Relaxed point defects in Sn3S5W (Pc)

Each is one defect in a periodic cell, named by the atoms that it adds and removes. Nearby atoms may have rearranged, and its site needn't be the most stable one. Unless it was free, the lattice is the bulk crystal's, which may come from another functional.

W in place of one S atom (S59Sn36W13, charge +5, atomic moments summing to 0.8 μB), loosely relaxed in r2SCAN+rVV10:
108
Lattice="5.7874 0 6.143 11.2514 0 -6.055 0 23.5566 0" pbc="T T T"
Sn 10.691 21.841 -5.481
S 10.425 10.244 -5.109
S 10.42 13.361 -5.106
Sn 11.53 16.488 -4.777
Sn 12.375 4.463 -4.547
S 8.826 16.782 -4.461
S 11.682 19.123 -4.37
Sn 9.349 7.127 -4.247
S 9.772 4.404 -4.109
S 12.223 6.866 -3.918
S 7.616 10.239 -3.583
S 13.294 10.255 -3.551
W 11.417 11.804 -3.58
S 7.611 13.364 -3.578
S 13.286 13.375 -3.549
S 13.435 1.454 -2.974
S 10.58 22.448 -2.87
S 7.685 1.151 -2.746
Sn 10.593 1.393 -2.504
Sn 7.885 22.049 -2.481
Sn 13.622 21.631 -2.281
S 4.8 10.235 -2.084
S 10.482 10.236 -2.051
W 8.61 11.799 -2.057
S 4.802 13.361 -2.086
S 10.477 13.363 -2.05
W 14.288 11.811 -2.027
Sn 8.74 16.428 -1.756
Sn 14.416 16.484 -1.727
Sn 5.871 19.29 -1.703
Sn 11.478 19.276 -1.644
S 6.029 16.755 -1.353
S 8.876 19.048 -1.365
S 3.206 19.059 -1.394
Sn 9.439 4.258 -1.276
Sn 6.415 7.183 -1.318
S 11.707 16.768 -1.33
S 14.584 19.146 -1.297
Sn 12.064 7.133 -1.084
S 6.247 4.534 -1.035
Sn 3.639 4.464 -0.911
S 12.017 4.524 -0.782
S 9.211 6.751 -0.798
S 14.928 6.859 -0.757
S 3.542 6.972 -0.795
Sn 15.032 4.278 -0.738
W 5.798 11.8 -0.562
S 1.984 13.372 -0.558
S 7.672 10.243 -0.525
S 1.987 10.254 -0.55
S 13.348 10.251 -0.497
W 11.474 11.801 -0.526
S 7.668 13.36 -0.523
S 13.343 13.369 -0.492
Sn 1.747 1.258 -0.205
S 16.283 1.178 -0.042
Sn 7.631 1.551 0.083
S 2.06 22.369 0.094
S 4.854 1.207 0.177
S 7.704 22.537 0.2
S 10.633 1.151 0.292
S 13.426 22.439 0.276
Sn 13.306 1.438 0.558
Sn 5.125 21.871 0.57
Sn 10.746 22.027 0.587
S 10.537 10.233 1.003
S 4.848 10.254 0.974
W 2.977 11.817 0.97
W 8.661 11.797 1.001
W 14.339 11.805 1.03
S 4.856 13.359 0.973
S 10.528 13.351 1.007
Sn 5.978 16.479 1.322
Sn 3.075 19.295 1.279
Sn 8.778 19.296 1.337
W 3.387 2.603 1.447
Sn 11.655 16.46 1.364
Sn 14.41 19.313 1.457
Sn 6.015 4.141 1.6
S 3.252 16.792 1.646
S 8.934 16.768 1.664
S 6.109 19.117 1.71
Sn 3.681 7.578 1.752
S 11.78 19.08 1.756
Sn 9.203 7.063 1.905
Sn 11.893 4.273 2
S 6.311 6.66 2.07
S 12.218 6.788 2.142
S 7.717 10.238 2.536
W 5.849 11.803 2.507
W 11.53 11.795 2.532
S 7.72 13.363 2.532
S 9.312 4.509 2.586
S 4.936 22.378 3.185
S 10.629 22.385 3.252
S 7.729 1.145 3.418
Sn 5.052 1.297 3.445
Sn 10.645 1.359 3.368
Sn 7.97 21.909 3.58
S 4.904 10.247 4.037
S 4.908 13.371 4.031
W 8.716 11.802 4.056
Sn 8.855 16.442 4.351
Sn 6.006 19.312 4.406
Sn 6.382 7.219 4.729
S 6.123 16.793 4.744
S 6.531 4.623 5.11
W 5.902 11.808 5.559

W in place of one S atom (S59Sn36W13, charge -1, atomic moments summing to 0.8 μB), loosely relaxed in r2SCAN+rVV10:
108
Lattice="5.7874 0 6.143 11.2514 0 -6.055 0 23.5566 0" pbc="T T T"
S 10.585 1.084 -5.502
Sn 10.633 22.066 -5.282
S 10.405 10.181 -5.123
S 10.403 13.304 -5.12
Sn 11.936 4.391 -4.661
Sn 11.674 16.506 -4.585
Sn 8.759 19.376 -4.569
Sn 9.068 6.943 -4.516
S 9.403 4.365 -4.265
S 11.941 6.88 -4.221
S 8.959 16.807 -4.226
S 11.81 19.071 -4.186
S 7.596 10.177 -3.595
S 13.278 10.175 -3.564
W 11.404 11.742 -3.595
S 7.59 13.308 -3.591
S 13.272 13.308 -3.565
S 13.512 1.371 -2.877
S 7.806 1.202 -2.751
S 10.614 22.438 -2.61
Sn 10.667 1.519 -2.486
Sn 13.669 22.271 -2.463
Sn 4.953 1.686 -2.425
Sn 7.903 22.229 -2.283
S 4.776 10.179 -2.094
S 10.458 10.184 -2.064
W 8.585 11.744 -2.069
S 4.779 13.303 -2.093
S 10.459 13.307 -2.065
W 14.265 11.747 -2.04
Sn 14.525 4.154 -1.674
S 3.459 6.768 -1.562
Sn 6.173 7.05 -1.591
Sn 3.213 16.518 -1.583
Sn 11.802 7.094 -1.534
Sn 8.892 16.512 -1.536
Sn 14.569 16.511 -1.511
Sn 5.995 19.41 -1.517
Sn 11.694 19.399 -1.504
Sn 9.017 4.283 -1.402
S 9.155 6.811 -1.417
Sn 3.256 4.25 -1.158
S 6.345 4.515 -1.229
S 11.965 4.527 -1.17
S 14.82 6.678 -1.207
S 6.152 16.813 -1.17
S 3.317 19.081 -1.197
S 9 19.08 -1.176
S 11.829 16.805 -1.129
S 14.674 19.077 -1.141
S 1.965 10.177 -0.566
W 5.771 11.736 -0.564
S 1.965 13.306 -0.566
S 7.647 10.176 -0.536
S 13.328 10.181 -0.506
W 11.454 11.744 -0.536
S 7.64 13.302 -0.534
S 13.322 13.308 -0.506
Sn 1.84 1.303 0.078
S 2.094 22.386 0.178
S 13.543 22.536 0.2
S 10.747 1.23 0.321
S 4.83 1.431 0.348
S 7.773 22.621 0.371
Sn 13.633 1.63 0.694
Sn 8.09 1.745 0.663
Sn 10.887 22.246 0.676
Sn 5.107 22.329 0.661
S 4.827 10.165 0.965
S 10.513 10.175 0.991
W 2.96 11.742 0.957
W 8.64 11.741 0.988
W 14.32 11.747 1.018
S 4.83 13.3 0.963
S 10.508 13.302 0.995
W 3.19 3.169 1.508
Sn 5.957 4.02 1.456
Sn 11.824 4.247 1.518
Sn 6.108 16.504 1.498
Sn 11.77 16.504 1.541
Sn 3.235 19.371 1.504
Sn 8.901 19.414 1.504
S 9.289 4.41 1.57
Sn 3.443 6.103 1.66
Sn 9.03 6.935 1.827
S 6.352 6.6 1.929
S 12.083 6.773 1.893
S 3.388 16.796 1.856
S 9.065 16.827 1.878
S 6.222 19.074 1.874
S 11.899 19.075 1.934
S 7.697 10.176 2.52
W 5.825 11.74 2.488
W 11.509 11.74 2.519
S 7.698 13.305 2.52
S 5.048 22.555 3.279
S 10.726 22.555 3.381
S 7.928 1.228 3.543
Sn 4.898 1.688 3.649
Sn 8.089 22.168 3.584
S 4.882 10.184 4.022
W 8.691 11.742 4.044
S 4.888 13.31 4.017
Sn 6.196 7.047 4.527
Sn 6.106 19.399 4.561
S 6.26 16.815 4.943
S 6.372 4.491 4.966
W 5.883 11.745 5.545

W in place of one S atom (S59Sn36W13, charge -3, atomic moments summing to 0.8 μB), relaxed in r2SCAN+rVV10:
108
Lattice="5.7874 0 6.143 11.2514 0 -6.055 0 23.5566 0" pbc="T T T"
S 10.681 1.243 -5.74
Sn 10.752 22.258 -5.462
S 10.343 10.163 -5.178
S 10.347 13.295 -5.175
Sn 11.779 16.492 -4.666
Sn 8.886 19.409 -4.647
Sn 11.707 4.406 -4.454
Sn 8.845 7.066 -4.325
S 9.087 16.809 -4.29
S 11.921 19.052 -4.305
S 9.115 4.472 -4.038
S 11.704 6.929 -3.966
W 11.35 11.727 -3.654
S 7.534 10.172 -3.65
S 13.224 10.154 -3.62
S 7.534 13.302 -3.647
S 13.217 13.294 -3.62
S 7.928 1.125 -2.761
S 10.738 22.48 -2.783
Sn 5.34 1.415 -2.684
S 13.571 1.471 -2.56
Sn 13.782 22.344 -2.489
Sn 10.874 1.566 -2.391
Sn 8.078 22.168 -2.343
S 4.72 10.164 -2.15
S 10.4 10.173 -2.118
W 8.525 11.735 -2.125
W 14.211 11.731 -2.096
S 4.718 13.292 -2.148
S 10.405 13.291 -2.123
Sn 3.321 16.508 -1.689
Sn 6.095 19.399 -1.673
Sn 9.009 16.5 -1.619
Sn 14.69 16.513 -1.583
Sn 11.794 19.429 -1.614
Sn 8.842 4.298 -1.36
Sn 14.383 4.323 -1.432
S 3.221 6.901 -1.408
Sn 5.957 7.036 -1.409
Sn 11.574 7.114 -1.284
S 6.246 16.798 -1.266
S 11.918 16.814 -1.251
S 3.416 19.068 -1.259
S 9.101 19.06 -1.281
S 6.082 4.477 -1.182
S 14.785 19.075 -1.2
S 8.898 6.817 -1.133
S 11.699 4.568 -0.953
S 14.592 6.86 -0.897
Sn 3.046 4.361 -0.834
S 1.903 10.159 -0.62
S 7.585 10.168 -0.592
S 13.269 10.168 -0.562
W 5.711 11.727 -0.618
W 11.402 11.736 -0.589
S 1.908 13.296 -0.622
S 7.583 13.292 -0.587
S 13.27 13.303 -0.565
S 5.31 0.907 -0.11
S 13.664 22.565 0.136
S 10.77 1.228 0.218
S 2.269 22.452 0.231
Sn 2.83 1.373 0.302
S 8.004 22.255 0.329
Sn 10.962 22.253 0.474
Sn 13.817 1.723 0.572
Sn 5.434 21.99 0.582
S 4.771 10.148 0.911
S 10.457 10.158 0.935
W 2.902 11.726 0.903
W 8.583 11.729 0.938
S 4.771 13.288 0.911
S 10.45 13.296 0.938
W 14.26 11.737 0.961
Sn 8.097 2.246 1.061
Sn 6.229 16.479 1.398
Sn 11.847 16.486 1.418
Sn 3.339 19.394 1.434
Sn 8.968 19.519 1.381
Sn 5.592 4.007 1.485
Sn 11.757 4.23 1.709
S 3.519 16.791 1.804
S 9.179 16.807 1.797
S 6.354 19.036 1.818
S 12.035 19.04 1.806
W 2.962 3.507 1.975
S 9.224 4.389 1.992
Sn 3.172 6.31 1.956
Sn 8.848 6.944 1.964
S 6.223 6.523 2.068
S 11.9 6.803 2.078
W 5.775 11.727 2.433
S 7.643 10.156 2.466
W 11.449 11.734 2.461
S 7.644 13.296 2.469
S 10.819 22.378 3.129
S 5.187 22.582 3.196
Sn 8.165 22.249 3.666
S 8.073 1.326 3.778
Sn 5.31 1.654 3.818
S 4.828 10.165 3.965
W 8.633 11.726 3.99
S 4.834 13.295 3.96
Sn 6.228 19.399 4.515
Sn 6.06 7.046 4.657
S 6.351 16.801 4.849
S 6.088 4.511 5.148
W 5.825 11.732 5.49

W in place of one Sn atom (S60Sn35W13, charge +2, atomic moments summing to 1.6 μB), loosely relaxed in r2SCAN+rVV10:
108
Lattice="5.7874 0 6.143 11.2514 0 -6.055 0 23.5566 0" pbc="T T T"
Sn 10.776 22.085 -5.479
S 10.423 10.243 -5.085
S 10.42 13.363 -5.081
Sn 11.574 4.166 -4.634
Sn 11.704 16.475 -4.622
Sn 8.819 19.329 -4.62
Sn 8.822 7.24 -4.429
S 8.994 16.774 -4.275
S 11.835 6.761 -4.181
S 11.836 19.051 -4.232
S 7.605 10.245 -3.554
W 11.418 11.801 -3.556
S 13.29 10.241 -3.522
S 7.609 13.366 -3.55
S 13.289 13.366 -3.525
S 13.48 1.109 -2.77
S 7.795 1.161 -2.814
S 10.635 22.461 -2.808
Sn 8.004 22.078 -2.453
Sn 5.183 1.39 -2.446
Sn 10.836 1.451 -2.393
Sn 13.658 22.038 -2.404
S 4.793 10.241 -2.055
S 4.797 13.365 -2.054
S 10.479 10.238 -2.024
W 8.606 11.798 -2.029
W 14.285 11.807 -2.001
S 10.475 13.365 -2.028
Sn 11.74 6.975 -1.58
Sn 3.236 16.483 -1.62
Sn 8.917 16.482 -1.588
Sn 14.598 16.48 -1.557
Sn 6.031 19.316 -1.568
Sn 6.073 7.061 -1.517
Sn 11.704 19.318 -1.543
S 8.976 6.578 -1.395
W 14.726 4.924 -1.293
S 3.257 6.565 -1.254
S 12.378 4.446 -1.151
S 14.657 7.151 -1.187
S 6.179 16.761 -1.217
S 11.859 16.763 -1.185
S 3.357 19.057 -1.231
S 9.034 19.056 -1.2
S 14.715 19.056 -1.173
Sn 8.62 3.899 -1.137
S 6.06 4.472 -1.04
S 1.983 10.239 -0.525
S 7.665 10.234 -0.496
S 13.339 10.252 -0.467
W 5.792 11.799 -0.528
W 11.47 11.807 -0.498
S 1.985 13.364 -0.525
S 7.664 13.36 -0.497
S 13.342 13.369 -0.466
S 5.041 1.125 0.244
S 2.183 22.448 0.213
S 7.847 22.415 0.228
S 10.688 1.142 0.264
S 16.389 1.143 0.253
S 13.542 22.399 0.289
Sn 2.358 1.427 0.635
Sn 13.716 1.388 0.607
Sn 5.179 22.04 0.612
Sn 10.889 22.065 0.628
Sn 7.985 1.349 0.657
S 4.853 10.239 1.003
S 10.534 10.244 1.031
W 2.98 11.8 0.999
W 8.659 11.799 1.027
S 4.849 13.361 1
S 10.525 13.364 1.033
W 14.337 11.805 1.058
S 14.803 4.677 1.176
Sn 8.986 7.118 1.291
Sn 3.24 7.099 1.433
Sn 6.135 16.477 1.461
Sn 11.818 16.482 1.493
Sn 3.24 19.313 1.469
Sn 8.925 19.322 1.498
Sn 11.972 4.169 1.562
S 9.25 4.521 1.622
Sn 5.961 4.165 1.694
S 3.424 16.765 1.809
S 9.104 16.772 1.838
S 6.265 19.054 1.85
S 6.353 6.769 1.865
S 11.946 19.061 1.881
S 11.986 6.755 2.005
S 3.437 4.624 2.319
W 5.848 11.806 2.527
S 7.717 10.239 2.562
W 11.523 11.805 2.559
S 7.721 13.366 2.559
S 7.872 1.109 3.252
S 5.062 22.388 3.283
S 10.751 22.437 3.311
Sn 5.187 1.379 3.622
Sn 8.108 22.037 3.699
S 4.906 10.254 4.057
W 8.712 11.802 4.085
S 4.908 13.371 4.056
Sn 9.042 3.975 4.261
Sn 6.38 7.109 4.462
Sn 6.127 19.317 4.543
S 5.885 4.534 4.861
S 6.286 16.76 4.898
W 5.9 11.807 5.586

W in place of one Sn atom (S60Sn35W13, charge +3, atomic moments summing to 0.8 μB), loosely relaxed in r2SCAN+rVV10:
108
Lattice="5.7874 0 6.143 11.2514 0 -6.055 0 23.5566 0" pbc="T T T"
Sn 10.796 22.086 -5.462
S 10.422 10.229 -5.091
S 10.418 13.352 -5.087
Sn 11.492 4.094 -4.569
Sn 11.71 16.482 -4.601
Sn 8.828 19.329 -4.596
S 8.939 4.556 -4.312
S 8.999 16.783 -4.251
S 11.785 6.763 -4.208
Sn 8.786 7.194 -4.196
S 11.843 19.067 -4.214
S 7.605 10.231 -3.559
W 11.417 11.789 -3.564
S 7.608 13.351 -3.557
S 13.288 10.23 -3.531
S 13.288 13.354 -3.532
S 7.797 1.219 -2.774
S 10.646 22.457 -2.782
S 13.489 1.121 -2.745
Sn 5.191 1.387 -2.387
Sn 10.877 1.409 -2.402
Sn 13.692 22.03 -2.369
Sn 8.02 22.058 -2.404
S 4.79 10.23 -2.061
S 4.795 13.352 -2.062
S 10.48 10.226 -2.032
W 8.605 11.785 -2.035
W 14.284 11.793 -2.007
S 10.475 13.351 -2.034
Sn 8.773 3.974 -1.673
W 14.66 4.909 -1.633
Sn 5.971 7.086 -1.551
Sn 11.742 7.078 -1.614
Sn 3.242 16.49 -1.601
Sn 8.926 16.499 -1.564
Sn 14.607 16.486 -1.536
Sn 6.03 19.318 -1.549
Sn 11.719 19.319 -1.522
S 8.997 6.708 -1.405
S 14.656 7.105 -1.396
S 3.189 6.571 -1.258
S 6.154 4.469 -1.237
S 12.424 4.485 -1.163
S 6.187 16.775 -1.194
S 11.867 16.772 -1.166
S 3.365 19.069 -1.208
S 9.044 19.086 -1.181
S 14.724 19.067 -1.145
S 1.98 10.226 -0.533
S 7.662 10.223 -0.503
S 13.342 10.235 -0.472
W 5.79 11.787 -0.535
W 11.472 11.792 -0.505
S 7.663 13.348 -0.504
S 1.983 13.352 -0.533
S 13.342 13.354 -0.473
S 5.028 1.131 0.247
S 10.694 1.16 0.231
S 2.194 22.449 0.23
S 16.397 1.188 0.298
S 7.873 22.426 0.265
S 13.563 22.439 0.312
Sn 2.365 1.413 0.636
Sn 8.043 1.379 0.623
Sn 13.742 1.421 0.615
Sn 10.92 22.064 0.635
Sn 5.218 22.02 0.655
S 4.85 10.228 0.996
S 10.532 10.23 1.023
W 2.978 11.789 0.99
W 8.657 11.786 1.02
S 4.847 13.35 0.993
S 10.525 13.349 1.025
W 14.337 11.79 1.051
Sn 6.253 4.145 1.441
Sn 3.164 7.185 1.378
Sn 8.955 7.161 1.357
Sn 6.139 16.489 1.486
Sn 11.819 16.489 1.512
Sn 3.245 19.321 1.491
Sn 8.932 19.334 1.521
Sn 11.832 4.121 1.609
S 9.131 4.549 1.727
S 6.306 6.755 1.813
S 3.427 16.777 1.834
S 9.107 16.787 1.857
S 6.273 19.074 1.873
S 11.952 19.072 1.9
S 11.919 6.738 1.982
S 3.433 4.572 2.201
W 5.846 11.793 2.52
S 7.715 10.227 2.555
W 11.521 11.79 2.552
S 7.719 13.354 2.552
S 7.897 1.139 3.272
S 5.086 22.397 3.326
S 10.769 22.47 3.316
Sn 5.229 1.387 3.621
Sn 8.124 22.053 3.708
S 4.906 13.357 4.05
S 4.906 10.241 4.051
W 8.71 11.789 4.077
Sn 9.087 3.899 4.289
Sn 6.309 7.088 4.419
Sn 6.14 19.323 4.57
S 5.662 4.519 4.905
S 6.293 16.771 4.916
W 5.898 11.794 5.581

W in place of one Sn atom (S60Sn35W13, charge +1, atomic moments summing to 0.8 μB), loosely relaxed in r2SCAN+rVV10:
108
Lattice="5.7874 0 6.143 11.2514 0 -6.055 0 23.5566 0" pbc="T T T"
Sn 10.798 22.086 -5.496
S 10.4 10.244 -5.096
S 10.404 13.365 -5.095
Sn 11.516 4.206 -4.617
Sn 11.725 16.47 -4.604
Sn 8.844 19.328 -4.6
Sn 8.856 7.166 -4.261
S 8.958 4.535 -4.225
S 11.752 6.797 -4.153
S 9.015 16.764 -4.247
S 11.861 19.039 -4.22
S 7.584 10.25 -3.568
W 11.4 11.802 -3.569
S 7.588 13.373 -3.563
S 13.272 10.238 -3.532
S 13.271 13.365 -3.539
S 7.819 1.137 -2.833
S 13.512 1.073 -2.771
S 10.662 22.436 -2.818
Sn 5.176 1.391 -2.468
Sn 10.874 1.421 -2.42
Sn 13.685 22.045 -2.413
Sn 8.019 22.08 -2.445
S 4.773 10.244 -2.069
S 4.776 13.366 -2.065
S 10.454 10.247 -2.036
W 8.582 11.805 -2.042
W 14.265 11.808 -2.012
S 10.455 13.369 -2.044
W 14.621 5.165 -1.728
Sn 8.8 4.105 -1.598
S 3.275 6.701 -1.588
Sn 6.033 7.085 -1.568
Sn 3.259 16.473 -1.599
Sn 8.941 16.477 -1.562
Sn 6.05 19.315 -1.557
Sn 11.628 7.099 -1.522
Sn 14.624 16.473 -1.534
Sn 11.733 19.315 -1.532
S 8.959 6.675 -1.264
S 6.105 4.486 -1.213
S 12.42 4.541 -1.237
S 6.202 16.754 -1.196
S 11.882 16.754 -1.164
S 3.376 19.037 -1.212
S 9.053 19.044 -1.182
S 14.735 19.039 -1.149
S 14.644 7.256 -0.915
S 1.963 10.236 -0.539
S 7.644 10.238 -0.51
S 13.313 10.264 -0.475
W 5.771 11.799 -0.539
W 11.447 11.815 -0.509
S 1.965 13.363 -0.536
S 7.64 13.365 -0.508
S 13.322 13.375 -0.48
S 5.04 1.126 0.203
S 10.726 1.122 0.229
S 2.203 22.403 0.205
S 7.885 22.398 0.234
S 16.405 1.132 0.26
S 13.565 22.406 0.274
Sn 2.366 1.409 0.595
Sn 8.054 1.398 0.613
Sn 13.741 1.413 0.593
Sn 5.224 22.065 0.593
Sn 10.91 22.07 0.608
S 4.832 10.233 0.99
S 10.511 10.244 1.017
W 2.96 11.797 0.986
W 8.637 11.802 1.014
W 14.317 11.812 1.046
S 4.827 13.361 0.988
S 10.502 13.37 1.021
Sn 6.076 4.099 1.498
Sn 11.898 4.172 1.529
Sn 6.153 16.47 1.483
Sn 11.833 16.474 1.514
Sn 3.269 19.32 1.482
Sn 8.946 19.329 1.512
S 9.2 4.423 1.728
Sn 8.992 7.035 1.668
S 3.444 16.757 1.837
S 6.279 6.724 1.893
S 11.964 6.761 1.929
Sn 3.262 6.876 1.904
S 9.122 16.765 1.862
S 6.288 19.041 1.861
S 11.969 19.044 1.896
S 3.447 4.301 2.093
S 7.698 10.239 2.547
W 5.827 11.804 2.513
W 11.502 11.809 2.545
S 7.699 13.366 2.548
S 7.925 1.092 3.274
S 5.093 22.369 3.269
S 10.779 22.426 3.287
Sn 5.242 1.375 3.616
Sn 8.122 22.063 3.673
S 4.885 10.252 4.043
S 4.889 13.369 4.043
W 8.691 11.802 4.072
Sn 9.132 4.121 4.308
Sn 6.363 7.093 4.49
Sn 6.155 19.323 4.552
S 5.601 4.548 4.834
S 6.31 16.756 4.915
W 5.881 11.804 5.573

Sn in place of one S atom (S59Sn37W12, charge -2), loosely relaxed in r2SCAN+rVV10:
108
Lattice="5.7874 0 6.143 11.2514 0 -6.055 0 23.5566 0" pbc="T T T"
Sn 10.774 22.077 -5.455
S 10.4 10.267 -5.145
S 10.372 13.38 -5.14
Sn 11.667 4.207 -4.59
Sn 8.89 7.09 -4.557
Sn 11.705 16.419 -4.594
Sn 8.827 19.323 -4.598
S 8.984 4.506 -4.196
S 11.807 6.773 -4.206
S 9.003 16.766 -4.236
S 11.847 19.02 -4.206
S 7.58 10.257 -3.599
S 13.241 10.259 -3.577
W 11.374 11.833 -3.601
S 7.582 13.377 -3.603
S 13.246 13.389 -3.586
S 7.8 1.11 -2.797
S 13.479 1.097 -2.767
S 10.64 22.423 -2.782
Sn 5.146 1.468 -2.421
Sn 10.832 1.456 -2.406
Sn 7.987 22.089 -2.415
Sn 13.683 22.078 -2.388
S 4.77 10.258 -2.106
S 10.439 10.262 -2.077
W 8.571 11.821 -2.075
W 14.222 11.82 -2.055
S 4.771 13.387 -2.114
S 10.438 13.387 -2.073
Sn 3.252 16.441 -1.585
Sn 3.174 4.224 -1.544
Sn 8.886 4.224 -1.503
Sn 14.569 4.158 -1.486
Sn 6.066 7.108 -1.54
Sn 11.772 7.097 -1.532
Sn 14.626 16.418 -1.527
Sn 8.934 16.454 -1.545
Sn 6.031 19.318 -1.546
Sn 11.722 19.312 -1.523
S 3.41 6.781 -1.194
S 9.083 6.784 -1.164
S 6.183 16.756 -1.185
S 11.865 16.751 -1.152
S 3.359 19.034 -1.199
S 9.042 19.042 -1.168
S 6.236 4.52 -1.145
S 11.903 4.508 -1.121
S 14.744 6.693 -1.094
S 14.72 19.017 -1.141
S 1.954 10.25 -0.582
W 5.757 11.829 -0.591
S 1.972 13.386 -0.578
S 7.633 10.266 -0.54
S 13.309 10.252 -0.521
W 11.433 11.825 -0.548
S 7.634 13.382 -0.541
S 13.301 13.383 -0.505
S 2.174 22.424 0.224
S 5.019 1.108 0.25
S 10.698 1.111 0.272
S 16.378 1.097 0.317
S 7.853 22.432 0.259
S 13.535 22.423 0.285
Sn 2.363 1.452 0.619
Sn 8.043 1.461 0.641
Sn 5.199 22.084 0.641
Sn 13.723 1.447 0.672
Sn 10.878 22.087 0.656
S 4.821 10.268 0.946
W 2.94 11.821 0.943
S 4.803 13.379 0.943
S 10.504 10.255 0.98
W 8.639 11.825 0.981
W 14.302 11.815 1.006
S 10.502 13.381 0.984
Sn 6.085 4.233 1.547
Sn 3.331 7.131 1.5
Sn 8.992 7.11 1.528
Sn 6.131 16.423 1.494
Sn 11.818 16.442 1.524
Sn 3.251 19.319 1.491
Sn 8.928 19.326 1.521
Sn 11.766 4.227 1.556
S 3.432 16.76 1.842
S 3.418 4.527 1.892
S 9.086 4.521 1.904
S 6.223 6.792 1.9
S 11.908 6.788 1.921
S 9.113 16.769 1.869
S 6.272 19.021 1.877
S 11.955 19.034 1.91
W 5.846 11.829 2.448
S 7.693 10.26 2.512
W 11.498 11.818 2.507
S 7.712 13.386 2.518
S 7.916 1.109 3.316
S 5.075 22.402 3.309
S 10.748 22.436 3.324
Sn 5.275 1.469 3.701
Sn 8.094 22.087 3.694
Sn 4.857 9.78 3.975
W 8.694 11.818 4.036
S 4.87 13.325 3.999
Sn 6.137 7.102 4.579
Sn 6.137 19.315 4.562
S 6.31 4.329 4.934
S 6.29 16.747 4.925
W 5.901 11.828 5.541

Sn in place of one S atom (S59Sn37W12, charge -1, atomic moments summing to 0.9 μB), loosely relaxed in r2SCAN+rVV10:
108
Lattice="5.7874 0 6.143 11.2514 0 -6.055 0 23.5566 0" pbc="T T T"
Sn 10.778 22.075 -5.451
S 10.394 10.278 -5.223
S 10.369 13.39 -5.176
Sn 11.702 16.451 -4.593
Sn 8.827 19.334 -4.589
Sn 11.666 4.19 -4.548
Sn 8.895 7.073 -4.547
S 8.979 4.501 -4.177
S 11.807 6.768 -4.195
S 9.003 16.771 -4.229
S 11.848 19.034 -4.204
S 7.575 10.262 -3.63
S 13.232 10.273 -3.598
W 11.363 11.836 -3.642
S 7.577 13.378 -3.625
S 13.217 13.409 -3.608
S 7.805 1.105 -2.788
S 13.482 1.096 -2.763
S 10.643 22.413 -2.776
Sn 5.153 1.442 -2.418
Sn 10.832 1.437 -2.397
Sn 7.993 22.081 -2.41
Sn 13.681 22.074 -2.382
S 4.766 10.268 -2.108
S 10.432 10.264 -2.11
W 8.564 11.818 -2.098
W 14.209 11.855 -2.086
S 4.785 13.395 -2.118
S 10.426 13.387 -2.104
Sn 3.258 16.469 -1.582
Sn 14.554 4.13 -1.47
Sn 3.204 4.189 -1.537
Sn 8.884 4.205 -1.489
Sn 6.076 7.096 -1.536
Sn 11.771 7.082 -1.517
Sn 8.937 16.471 -1.543
Sn 14.625 16.456 -1.518
Sn 6.034 19.325 -1.543
Sn 11.72 19.321 -1.518
S 3.407 6.762 -1.167
S 6.185 16.759 -1.181
S 11.864 16.756 -1.153
S 3.359 19.045 -1.195
S 9.041 19.046 -1.164
S 6.235 4.523 -1.132
S 11.904 4.503 -1.118
S 14.758 6.675 -1.071
S 9.085 6.777 -1.143
S 14.719 19.038 -1.136
S 1.961 10.273 -0.603
S 7.627 10.264 -0.552
S 13.299 10.267 -0.558
W 5.759 11.83 -0.584
W 11.421 11.829 -0.575
S 1.973 13.415 -0.588
S 7.629 13.381 -0.56
S 13.281 13.401 -0.527
S 2.179 22.415 0.23
S 5.022 1.104 0.256
S 10.701 1.108 0.281
S 16.38 1.098 0.32
S 7.859 22.419 0.266
S 13.54 22.413 0.292
Sn 2.367 1.433 0.622
Sn 8.047 1.441 0.647
Sn 5.204 22.079 0.641
Sn 13.726 1.431 0.68
Sn 10.883 22.083 0.66
W 2.932 11.841 0.942
S 4.816 13.395 0.949
S 4.817 10.284 0.979
S 10.497 10.26 0.964
W 8.631 11.827 0.968
W 14.29 11.825 0.965
S 10.495 13.383 0.966
Sn 3.336 7.074 1.525
Sn 9.007 7.092 1.541
Sn 6.13 16.454 1.497
Sn 11.818 16.459 1.523
Sn 3.252 19.33 1.497
Sn 8.931 19.336 1.526
Sn 6.095 4.207 1.556
Sn 11.77 4.209 1.566
S 3.413 4.497 1.907
S 9.087 4.515 1.915
S 6.229 6.773 1.944
S 11.906 6.781 1.934
S 3.433 16.766 1.852
S 9.115 16.773 1.875
S 6.274 19.036 1.88
S 11.957 19.038 1.911
S 7.688 10.276 2.519
W 11.494 11.821 2.493
W 5.851 11.865 2.491
S 7.709 13.411 2.496
S 7.917 1.107 3.324
S 5.076 22.394 3.312
S 10.753 22.421 3.332
Sn 5.269 1.433 3.698
Sn 8.1 22.083 3.699
Sn 4.794 9.683 3.951
W 8.695 11.84 4.026
S 4.851 13.383 3.986
Sn 6.202 6.993 4.628
Sn 6.139 19.328 4.567
S 6.292 16.758 4.926
S 6.329 4.356 4.961
W 5.917 11.865 5.477
